Relaxed structures from a DFT study of N on O's site in amorphous In-Ga oxide (In:Ga = 1:2)

They can include metastable forms and reference structures, such as a clean host or a free molecule. Learned potentials proposed many of the starting structures, and made any amorphous part.

A periodic cell (Ga48In24NO107, charge -1), relaxed in HSE06:
180
Lattice="13.0356 0 0 0 13.0356 0 0 0 13.0356" pbc="T T T"
Ga 10.959 0.462 0.091
O 1.166 6.43 0.131
O 4.151 2.726 0.163
O 6.54 4.71 0.34
O 11.546 2.152 0.478
Ga 0.126 3.172 0.48
O 6.229 8.739 0.461
O 4.342 10.807 0.461
O 8.836 8.295 0.701
Ga 10.018 9.808 0.725
O 3.931 5.622 0.769
In 2.824 1.097 0.938
O 3.309 8.433 0.99
Ga 4.901 4.092 1.082
In 2.381 10.411 1.28
In 5.677 12.195 1.257
O 7.179 2.335 1.432
Ga 7.979 4.084 1.388
In 10.388 6.844 1.391
O 0.508 9.396 1.41
O 10.982 12.591 1.69
O 1.542 12.498 1.769
O 0.953 4.025 1.892
Ga 0.941 5.887 1.862
O 8.941 10.733 1.888
O 10.958 8.785 2.034
O 9.15 5.327 2.089
In 7.442 9.237 2.117
O 4.367 0.351 2.272
O 12.25 6.27 2.333
In 4.161 7.063 2.272
O 7.584 12.994 2.474
Ga 9.359 12.383 2.626
O 6.125 10.779 2.78
In 12.805 12.813 2.822
O 4.787 3.776 2.877
Ga 12.494 9.217 2.932
O 2.297 1.835 2.98
O 2.305 6.352 3.019
O 12.512 1.791 3.114
O 5.945 6.187 3.071
Ga 7.689 1.798 3.156
O 2.985 10.694 3.283
O 7.568 3.817 3.409
O 9.534 1.56 3.502
Ga 0.922 3.022 3.459
O 4.929 8.427 3.641
In 2.825 12.735 3.577
O 12.576 10.923 3.692
Ga 4.62 10.164 3.773
O 7.833 8.345 3.937
Ga 8.863 5.184 3.992
Ga 11.107 2.54 4.108
Ga 5.957 4.634 4.141
O 10.011 6.706 4.168
In 3.857 2.541 4.264
O 12.571 3.94 4.425
In 12.052 6.179 4.41
O 12.891 8.16 4.392
In 6.905 12.023 4.384
Ga 6.279 7.411 4.483
O 9.309 12.157 4.47
Ga 2.635 5.645 4.697
O 7.061 1.023 4.787
O 2.199 3.821 4.787
O 9.995 3.944 4.811
O 1.03 12.816 4.799
Ga 9.362 8.208 4.994
O 7.359 5.838 5.205
O 3.543 0.725 5.251
O 4.279 6.08 5.278
O 5.141 11.097 5.258
Ga 0.412 11.154 5.313
O 5.405 3.364 5.423
O 10.477 9.605 5.417
Ga 9.228 0.805 5.456
O 11.048 1.351 5.605
O 1.103 6.182 5.572
O 7.607 10.513 5.66
O 1.591 9.858 5.814
Ga 0.997 8.037 5.949
Ga 9.34 10.98 6.066
O 5.933 8.15 6.226
Ga 1.966 0.774 6.314
In 0.389 4.24 6.342
O 11.624 5.628 6.364
O 0.635 2.037 6.542
O 8.55 2.239 6.505
In 6.478 2.111 6.641
Ga 9.761 3.575 6.633
Ga 6.056 10.011 6.607
O 9.121 7.582 6.807
O 2.846 8.016 6.774
O 12.377 11.251 6.798
Ga 4.472 7.111 6.917
O 9.17 12.622 6.934
Ga 7.458 6.154 7.113
Ga 12.024 1.491 7.154
Ga 11.481 9.688 7.234
O 12.671 8.251 7.343
Ga 2.766 9.848 7.28
O 2.089 12.166 7.298
O 8.913 5.001 7.413
Ga 10.355 6.258 7.447
O 6.149 0.253 7.522
O 5.665 5.737 7.548
O 3.198 1.557 7.627
O 11.273 3.146 7.658
O 4.474 10.539 7.688
O 9.769 10.104 7.81
In 4.149 12.727 7.814
O 0.745 4.755 8.224
O 7.073 10.12 8.248
Ga 8.5 8.841 8.407
O 12.077 0.423 8.629
O 6.324 3.155 8.572
In 0.431 11.71 8.629
In 7.933 12.644 8.554
O 3.322 4.368 8.711
O 7.561 7.205 8.712
O 4.645 7.929 8.815
Ga 5.141 4.55 8.863
Ga 2.676 2.605 8.985
O 1.948 9.735 8.953
O 10.867 6 9.175
O 8.705 1.493 9.298
O 12.136 10.13 9.274
In 12.148 4.127 9.397
In 0.302 8.341 9.376
Ga 1.847 5.336 9.638
O 1.995 7.164 9.566
O 0.981 2.582 9.714
In 5.568 10.554 9.729
Ga 7.68 2.893 9.843
Ga 6.077 7.324 9.837
O 4.293 12.342 9.85
In 10.553 0.877 10.027
Ga 3.262 8.443 9.972
O 9.471 8.559 10.005
O 9.5 12.05 10.16
O 1.47 12.441 10.238
O 6.864 12.164 10.281
O 5.651 5.552 10.386
O 3.773 2.262 10.459
O 8.297 4.487 10.544
O 0.152 5.483 10.551
In 9.533 6.518 10.63
In 10.475 10.264 10.563
O 11.028 2.874 10.671
O 6.388 8.903 10.788
O 3.873 10.011 10.938
In 0.65 1.065 11.086
In 5.152 0.749 11.158
Ga 2.831 11.616 11.239
O 6.748 2.196 11.328
O 2.71 4.878 11.317
O 12.964 8.184 11.439
O 11.857 0.149 11.557
Ga 6.971 5.157 11.649
O 7.759 6.839 11.647
O 3.893 7.609 11.589
Ga 8.143 12.07 11.648
Ga 2.926 3.139 11.857
Ga 12.638 6.314 12.057
O 8.602 10.336 12.145
Ga 7.606 8.639 12.223
O 3.516 0.001 12.283
O 10.797 6.666 12.346
O 1.571 10.631 12.341
Ga 10.682 3.426 12.405
O 9.187 0.478 12.484
Ga 2.912 6.339 12.46
O 11.329 10.239 12.508
Ga 0.07 9.589 12.636
N 1.457 2.181 12.668
Ga 4.516 9.089 12.729
O 6.678 12.991 12.693
Ga 7.747 1.679 12.838
O 12.098 4.532 12.849
O 8.972 3.313 12.981
